Relaxed structures from a DFT study of Al on Ga's site at the perfect basal screw dislocation in GaN (P63mc)

They can include metastable forms and reference structures, such as a clean host or a free molecule. Learned potentials proposed many of the starting structures, and made any amorphous part.

The defect in the dipole's cell (AlGa287N288), relaxed in r2SCAN:
576
Lattice="16.6421 -15.5336 1.5917 16.5744 15.5336 -1.592 0 0 12.7345" pbc="T T T"
N 23.269 7.443 -0.687
Ga 10.365 8.084 -0.626
N 12.206 7.45 -0.474
Ga 21.432 8.092 -0.516
N 21.436 10.044 -0.495
Ga 12.209 10.671 -0.487
N 21.43 4.876 -0.406
Ga 12.22 5.5 -0.417
N 17.738 7.458 -0.408
Ga 15.898 8.092 -0.399
N 15.899 10.042 -0.402
Ga 17.738 10.681 -0.397
N 15.905 4.865 -0.313
Ga 17.741 5.509 -0.324
N 17.733 12.631 -0.322
Ga 15.894 13.267 -0.297
N 12.204 2.262 -0.183
Ga 21.405 2.925 -0.244
N 17.725 2.275 -0.136
Ga 15.893 2.915 -0.146
N 15.928 -0.318 0.137
Ga 17.757 0.328 0.113
N 21.446 -0.32 0.204
Ga 12.24 0.317 0.181
N 3.859 2.275 0.209
Ga 29.733 2.912 0.189
N 17.769 -2.903 0.324
Ga 15.929 -2.268 0.299
Ga 23.253 0.349 0.279
N 26.021 2.278 0.3
N 12.246 -2.919 0.39
Ga 21.462 -2.271 0.42
N 10.43 -0.325 0.378
Ga 10.413 -2.269 0.532
N 23.299 -2.893 0.63
Ga 7.609 2.903 0.563
N 7.613 4.853 0.612
Ga 26.057 5.481 0.617
N 10.404 -5.5 0.653
Ga 23.309 -4.848 0.656
N 27.012 -5.498 0.941
Ga 6.701 -4.85 0.938
Ga 24.204 8.082 0.883
N 6.69 -2.895 0.965
Ga 24.228 2.902 1.026
N 24.225 4.85 0.981
Ga 9.443 5.49 0.965
N 9.431 7.443 0.952
Ga 27.019 -2.263 1.06
N 20.5 7.461 1.09
Ga 13.134 8.087 1.125
N 13.137 10.036 1.11
Ga 20.505 10.679 1.113
N 28.852 -2.914 1.203
Ga 4.854 -2.271 1.175
N 27.033 -0.316 1.213
N 9.392 2.247 1.244
N 13.147 4.859 1.199
Ga 20.501 5.512 1.187
N 14.975 7.454 1.193
Ga 18.661 8.095 1.177
N 18.664 10.046 1.186
Ga 14.975 10.676 1.192
Ga 6.644 0.35 1.318
N 18.664 4.872 1.274
Ga 14.982 5.503 1.265
N 14.974 12.625 1.279
Ga 18.658 13.268 1.278
N 4.837 -0.32 1.391
Ga 28.846 0.319 1.413
N 20.469 2.274 1.386
Ga 13.135 2.912 1.399
Ga 18.646 2.922 1.434
N 32.534 -0.317 1.456
Ga 1.146 0.329 1.481
N 14.968 2.27 1.461
N 14.993 -13.262 1.722
N 18.686 -0.316 1.73
Ga 15 0.322 1.711
Ga 20.51 0.339 1.746
Ga 18.678 -12.612 1.752
N 13.176 -0.324 1.788
N 28.811 2.263 1.778
Ga 4.793 2.926 1.841
N 18.697 -10.661 1.912
Ga 15.013 -10.031 1.92
N 15.008 -2.91 1.907
Ga 18.692 -2.266 1.908
Ga 26.986 2.909 1.933
N 13.179 -10.674 1.986
Ga 20.534 -10.021 1.999
N 15.008 -8.081 1.992
Ga 18.694 -7.439 2.009
N 18.698 -5.488 1.999
Ga 15.009 -4.86 1.993
N 20.53 -2.902 2.012
Ga 13.17 -2.273 1.955
N 24.295 -0.312 2.021
Ga 9.445 0.318 1.96
N 6.589 2.242 2.026
N 20.534 -8.072 2.096
Ga 13.167 -7.45 2.059
N 13.171 -5.501 2.074
Ga 20.538 -4.854 2.073
N 9.466 -8.097 2.23
N 9.463 -2.907 2.166
Ga 24.248 -2.256 2.232
N 26.997 4.851 2.176
Ga 6.663 5.49 2.193
Ga 24.236 -7.448 2.302
N 24.243 -5.492 2.27
Ga 9.472 -4.858 2.258
N 7.635 -5.495 2.508
Ga 26.081 -4.855 2.519
Ga 7.64 -2.257 2.546
N 23.269 7.442 2.496
N 26.072 -2.904 2.611
N 10.388 4.851 2.597
Ga 23.273 5.488 2.583
Ga 10.365 8.084 2.558
N 12.206 7.451 2.709
Ga 21.432 8.091 2.667
N 21.436 10.044 2.688
Ga 12.21 10.669 2.697
N 3.921 -2.902 2.766
Ga 29.778 -2.271 2.822
N 7.687 -0.313 2.757
Ga 26.053 0.319 2.819
N 23.2 2.241 2.75
Ga 10.378 2.907 2.833
N 21.431 4.876 2.777
Ga 12.22 5.5 2.767
N 17.738 7.458 2.776
Ga 15.898 8.092 2.785
N 15.9 10.042 2.782
Ga 17.738 10.68 2.787
Ga 21.404 2.926 2.937
N 15.905 4.865 2.87
Ga 17.74 5.509 2.86
N 17.734 12.631 2.861
Ga 15.895 13.266 2.887
N 2.076 -0.315 3.047
N 29.782 -0.322 2.989
Ga 3.9 0.339 3.032
N 12.204 2.262 3
N 17.724 2.275 3.048
Ga 15.892 2.915 3.038
Ga 31.607 0.323 3.066
N 17.753 -13.259 3.321
Ga 15.921 -12.618 3.33
N 15.928 -0.318 3.321
Ga 17.756 0.328 3.296
N 21.446 -0.319 3.387
Ga 12.24 0.317 3.365
N 3.858 2.275 3.392
Ga 29.741 2.912 3.379
N 15.937 -10.669 3.499
Ga 17.773 -10.025 3.51
N 17.768 -2.903 3.508
Ga 15.929 -2.268 3.483
Ga 23.252 0.35 3.46
N 26.002 2.249 3.526
N 21.463 -10.657 3.592
Ga 12.254 -10.034 3.602
N 17.771 -8.075 3.593
Ga 15.931 -7.443 3.584
N 15.933 -5.493 3.587
Ga 17.772 -4.854 3.582
N 12.246 -2.92 3.573
Ga 21.462 -2.271 3.603
N 10.43 -0.325 3.561
N 12.24 -8.084 3.66
Ga 21.465 -7.442 3.702
N 21.47 -5.489 3.681
Ga 12.244 -4.867 3.672
Ga 10.413 -2.269 3.716
Ga 7.609 2.903 3.746
Ga 10.399 -7.454 3.809
N 10.404 -5.502 3.836
Ga 23.309 -4.848 3.84
N 23.299 -2.893 3.814
N 7.613 4.853 3.795
Ga 26.052 5.489 3.809
N 23.302 -8.09 3.873
N 27.012 -5.498 4.124
Ga 6.701 -4.849 4.121
N 6.69 -2.894 4.148
Ga 9.443 5.49 4.149
N 9.431 7.443 4.136
Ga 24.202 8.084 4.066
Ga 27.021 -2.268 4.246
Ga 24.218 2.904 4.213
N 24.222 4.853 4.165
N 20.501 7.461 4.274
Ga 13.134 8.087 4.309
N 13.138 10.035 4.294
Ga 20.505 10.679 4.297
N 28.854 -2.918 4.388
Ga 4.854 -2.271 4.358
N 27.037 -0.323 4.401
N 9.392 2.248 4.428
N 13.147 4.859 4.383
Ga 14.982 5.503 4.449
Ga 20.502 5.513 4.37
N 14.975 7.453 4.377
Ga 18.661 8.095 4.361
N 18.664 10.046 4.37
Ga 14.975 10.675 4.376
Ga 6.644 0.35 4.502
N 18.665 4.872 4.457
N 14.974 12.625 4.463
Ga 18.658 13.268 4.462
N 4.837 -0.319 4.574
N 32.535 -0.318 4.64
Ga 28.848 0.318 4.597
N 14.969 2.27 4.645
N 20.47 2.275 4.569
Ga 13.135 2.912 4.582
Ga 18.647 2.922 4.617
Ga 1.147 0.328 4.665
N 15 -13.263 4.908
Ga 18.677 -12.612 4.936
N 18.686 -0.316 4.914
Ga 15 0.322 4.895
Ga 20.51 0.339 4.93
N 13.176 -0.324 4.972
N 28.811 2.262 4.962
Ga 4.793 2.926 5.024
N 18.697 -10.661 5.096
Ga 15.015 -10.031 5.105
N 15.008 -2.909 5.091
Ga 13.17 -2.273 5.138
Ga 18.692 -2.266 5.092
Ga 9.445 0.318 5.144
Ga 26.985 2.907 5.128
N 13.18 -10.675 5.171
Ga 20.534 -10.021 5.183
N 15.008 -8.081 5.176
Ga 13.168 -7.448 5.244
Ga 18.694 -7.439 5.192
N 18.698 -5.488 5.183
Ga 15.009 -4.859 5.177
N 20.53 -2.901 5.196
N 24.296 -0.312 5.205
N 6.589 2.242 5.209
N 20.534 -8.072 5.279
N 13.171 -5.499 5.259
Ga 20.538 -4.854 5.256
N 9.463 -2.908 5.349
N 9.465 -8.092 5.417
Ga 9.472 -4.858 5.441
Ga 24.249 -2.256 5.416
N 26.996 4.85 5.362
Ga 6.663 5.489 5.377
Ga 24.236 -7.448 5.486
N 24.242 -5.492 5.454
N 7.634 -5.494 5.691
Ga 26.08 -4.856 5.703
Ga 7.64 -2.257 5.729
N 23.269 7.443 5.68
Ga 10.365 8.083 5.741
N 26.072 -2.906 5.796
N 10.388 4.85 5.781
Ga 23.272 5.49 5.767
N 3.921 -2.902 5.95
N 7.687 -0.313 5.941
N 23.199 2.243 5.936
N 12.206 7.45 5.893
Ga 21.432 8.092 5.851
N 21.436 10.044 5.872
Ga 12.21 10.669 5.881
Ga 29.778 -2.272 6.007
Ga 26.054 0.319 6.004
Ga 10.377 2.907 6.017
N 21.43 4.877 5.961
Ga 12.22 5.5 5.951
Ga 17.741 5.508 6.044
N 17.738 7.458 5.96
Ga 15.898 8.092 5.969
N 15.9 10.042 5.966
Ga 17.739 10.68 5.971
N 17.734 12.631 6.045
Ga 21.404 2.927 6.121
N 15.905 4.865 6.054
Ga 15.895 13.266 6.071
N 2.076 -0.316 6.232
N 29.783 -0.323 6.173
Ga 3.9 0.339 6.216
N 12.204 2.262 6.184
N 17.726 2.275 6.232
Ga 15.893 2.915 6.222
Ga 31.607 0.322 6.25
N 17.756 -13.259 6.506
Ga 15.924 -12.618 6.515
N 15.928 -0.318 6.504
Ga 12.24 0.317 6.548
Ga 17.757 0.328 6.48
N 21.447 -0.319 6.571
Ga 23.253 0.351 6.644
N 3.859 2.275 6.576
Ga 29.742 2.912 6.564
N 15.938 -10.669 6.683
Ga 17.773 -10.025 6.693
N 17.769 -2.903 6.692
Ga 15.929 -2.268 6.667
N 10.43 -0.325 6.745
N 26.002 2.249 6.724
N 21.463 -10.657 6.776
Ga 12.253 -10.035 6.786
N 12.24 -8.084 6.843
N 17.771 -8.075 6.777
Ga 15.931 -7.443 6.768
N 15.934 -5.493 6.771
Ga 17.772 -4.853 6.766
N 12.246 -2.919 6.757
Ga 21.463 -2.27 6.787
Ga 21.465 -7.442 6.886
N 21.47 -5.489 6.865
Ga 12.244 -4.866 6.856
Ga 10.413 -2.27 6.9
Ga 7.609 2.903 6.93
Ga 10.399 -7.452 6.995
N 10.404 -5.5 7.02
Ga 23.309 -4.847 7.024
N 23.299 -2.892 6.998
N 7.613 4.853 6.979
Ga 26.052 5.489 6.995
N 23.302 -8.09 7.056
N 27.013 -5.499 7.308
Ga 6.701 -4.849 7.305
N 6.69 -2.894 7.332
N 24.221 4.854 7.349
Ga 9.443 5.49 7.332
N 9.431 7.443 7.319
Ga 24.202 8.085 7.25
Ga 27.021 -2.268 7.43
Ga 24.219 2.905 7.398
Ga 4.854 -2.271 7.542
N 20.501 7.461 7.458
Ga 13.135 8.086 7.492
Ga 18.661 8.095 7.545
N 13.138 10.035 7.478
Ga 20.505 10.679 7.481
N 28.854 -2.917 7.572
N 27.038 -0.323 7.586
N 9.392 2.248 7.611
N 13.147 4.859 7.566
N 18.665 4.872 7.641
Ga 14.982 5.503 7.632
Ga 20.502 5.513 7.554
N 14.975 7.453 7.56
N 18.664 10.046 7.554
Ga 14.975 10.676 7.56
N 14.973 12.626 7.646
Ga 18.658 13.268 7.645
Ga 6.644 0.35 7.686
N 4.837 -0.32 7.758
N 32.535 -0.317 7.825
Ga 1.147 0.328 7.849
Ga 28.849 0.318 7.781
N 14.969 2.27 7.829
N 20.473 2.276 7.756
Ga 13.136 2.912 7.766
Ga 18.649 2.922 7.802
N 15 -13.263 8.093
Ga 18.677 -12.612 8.12
N 18.687 -0.315 8.098
Ga 15 0.322 8.079
Ga 20.511 0.34 8.114
N 28.812 2.262 8.147
N 13.176 -0.324 8.155
Ga 4.793 2.926 8.208
N 18.697 -10.662 8.28
Ga 15.015 -10.031 8.288
N 15.008 -2.909 8.274
Ga 13.17 -2.273 8.322
Ga 18.692 -2.266 8.276
Ga 9.445 0.318 8.328
Ga 26.987 2.906 8.324
N 13.18 -10.675 8.354
Ga 20.534 -10.021 8.366
N 15.008 -8.081 8.36
Ga 13.168 -7.448 8.428
Ga 18.694 -7.438 8.376
N 13.171 -5.5 8.443
N 18.698 -5.488 8.367
Ga 15.009 -4.859 8.361
Ga 20.538 -4.854 8.44
N 20.53 -2.901 8.379
N 24.299 -0.308 8.39
N 6.589 2.242 8.393
N 20.534 -8.072 8.463
N 9.463 -2.908 8.533
N 26.996 4.85 8.545
N 9.465 -8.092 8.601
N 24.242 -5.493 8.637
Ga 9.472 -4.858 8.625
Ga 24.25 -2.254 8.6
Ga 6.663 5.489 8.56
Ga 24.236 -7.448 8.669
N 7.634 -5.494 8.875
Ga 26.08 -4.857 8.887
Ga 7.64 -2.257 8.913
N 23.269 7.444 8.864
Ga 10.365 8.083 8.925
N 26.071 -2.907 8.979
N 10.388 4.851 8.965
Ga 23.273 5.49 8.953
Ga 21.432 8.092 9.035
N 3.921 -2.902 9.133
N 7.687 -0.313 9.125
N 23.211 2.246 9.126
N 21.431 4.877 9.145
Ga 12.22 5.5 9.134
N 12.206 7.45 9.077
N 17.738 7.459 9.143
N 15.899 10.042 9.15
N 21.436 10.044 9.056
Ga 12.21 10.668 9.064
Ga 29.777 -2.27 9.191
Ga 26.056 0.326 9.188
Ga 10.378 2.907 9.201
N 15.905 4.865 9.238
Ga 17.741 5.509 9.227
Ga 15.898 8.092 9.152
Ga 17.738 10.681 9.154
N 17.734 12.631 9.229
Ga 21.41 2.926 9.307
Ga 15.895 13.267 9.254
N 2.076 -0.316 9.415
N 29.781 -0.32 9.36
Ga 3.901 0.339 9.399
Ga 31.606 0.323 9.435
N 12.204 2.262 9.367
N 17.725 2.275 9.415
Ga 15.893 2.915 9.406
N 17.754 -13.259 9.69
Ga 15.922 -12.619 9.701
N 15.929 -0.318 9.688
Ga 12.24 0.317 9.732
Ga 17.757 0.328 9.664
N 21.448 -0.318 9.755
Ga 23.255 0.352 9.83
N 3.859 2.275 9.76
Ga 29.734 2.91 9.755
N 15.937 -10.669 9.867
Ga 17.773 -10.025 9.877
Ga 17.772 -4.854 9.95
N 12.245 -2.92 9.941
N 17.769 -2.903 9.875
Ga 15.929 -2.268 9.85
N 10.43 -0.325 9.929
N 21.463 -10.657 9.96
Ga 12.254 -10.036 9.969
N 12.24 -8.086 10.027
N 17.771 -8.076 9.961
Ga 15.931 -7.443 9.952
N 15.934 -5.493 9.954
N 21.47 -5.489 10.048
Ga 12.244 -4.867 10.04
Ga 21.463 -2.27 9.97
N 26.037 2.258 9.95
Ga 21.465 -7.442 10.069
Ga 10.413 -2.269 10.083
Ga 7.609 2.903 10.113
N 23.302 -8.09 10.24
Ga 10.399 -7.455 10.18
N 10.404 -5.502 10.204
Ga 23.309 -4.848 10.207
N 23.3 -2.892 10.181
N 7.613 4.853 10.163
Ga 26.056 5.48 10.184
Ga 24.204 8.082 10.435
N 27.012 -5.499 10.492
Ga 6.701 -4.85 10.489
N 6.69 -2.894 10.516
N 24.221 4.854 10.534
Ga 9.443 5.49 10.516
N 9.431 7.443 10.503
Ga 27.021 -2.271 10.611
Ga 24.231 2.903 10.592
N 20.501 7.461 10.641
Ga 4.854 -2.271 10.726
N 13.147 4.859 10.75
Ga 20.502 5.512 10.738
N 14.975 7.453 10.744
Ga 13.134 8.087 10.676
Ga 18.661 8.095 10.728
N 13.137 10.036 10.662
N 18.664 10.046 10.737
Ga 14.974 10.677 10.743
Ga 20.505 10.679 10.664
N 28.854 -2.919 10.755
N 27.037 -0.329 10.764
N 9.392 2.247 10.795
N 18.665 4.872 10.825
Ga 14.982 5.503 10.816
N 14.972 12.627 10.83
Ga 18.658 13.268 10.829
N 4.837 -0.32 10.942
Ga 6.644 0.35 10.869
N 20.472 2.275 10.937
Ga 13.135 2.912 10.95
N 32.535 -0.317 11.008
Ga 1.147 0.328 11.033
Ga 28.841 0.33 10.964
N 14.969 2.27 11.012
Ga 18.648 2.922 10.985
N 14.995 -13.263 11.279
Ga 18.678 -12.612 11.304
N 13.176 -0.324 11.339
N 18.687 -0.316 11.281
Ga 15 0.322 11.262
Ga 20.511 0.339 11.297
N 28.764 2.282 11.33
Ga 4.793 2.926 11.392
N 13.181 -10.676 11.538
N 18.697 -10.661 11.463
Ga 15.014 -10.032 11.472
N 15.008 -8.081 11.544
Ga 15.009 -4.86 11.545
N 15.008 -2.91 11.458
Ga 13.17 -2.273 11.506
Ga 18.692 -2.266 11.459
Ga 9.445 0.318 11.511
Al 26.983 2.907 11.499
Ga 20.534 -10.021 11.55
N 20.534 -8.072 11.646
Ga 13.167 -7.451 11.613
Ga 18.695 -7.439 11.56
N 13.171 -5.501 11.627
N 18.698 -5.488 11.55
Ga 20.538 -4.854 11.623
N 20.53 -2.901 11.562
N 24.296 -0.311 11.572
N 6.589 2.242 11.576
N 9.463 -2.907 11.717
N 26.999 4.801 11.725
Ga 6.663 5.49 11.744
N 9.467 -8.099 11.787
N 24.242 -5.493 11.821
Ga 9.472 -4.858 11.809
Ga 24.249 -2.255 11.783
Ga 24.236 -7.448 11.853
N 7.635 -5.496 12.059
Ga 26.08 -4.856 12.071
Ga 7.64 -2.257 12.097
N 10.388 4.851 12.148
Ga 23.272 5.489 12.136
N 26.071 -2.906 12.163
N 3.921 -2.902 12.317
N 7.687 -0.313 12.308
N 23.2 2.24 12.307
Ga 29.776 -2.268 12.372
Ga 26.055 0.327 12.359
Ga 10.378 2.907 12.384
N 29.779 -0.316 12.537
N 2.076 -0.315 12.599
Ga 3.901 0.339 12.583
Ga 31.605 0.324 12.616
N 17.755 -13.259 12.873
Ga 15.923 -12.618 12.883
N 15.938 -10.669 13.05
N 21.463 -10.657 13.143
Ga 17.773 -10.025 13.061
N 17.771 -8.075 13.144
Ga 15.931 -7.443 13.135
N 15.934 -5.493 13.138
Ga 17.772 -4.854 13.133
Ga 12.246 -10.043 13.152
N 12.237 -8.091 13.211
N 21.47 -5.489 13.232
Ga 12.244 -4.866 13.223
Ga 21.465 -7.442 13.253
N 23.302 -8.09 13.423
Ga 10.4 -7.452 13.362
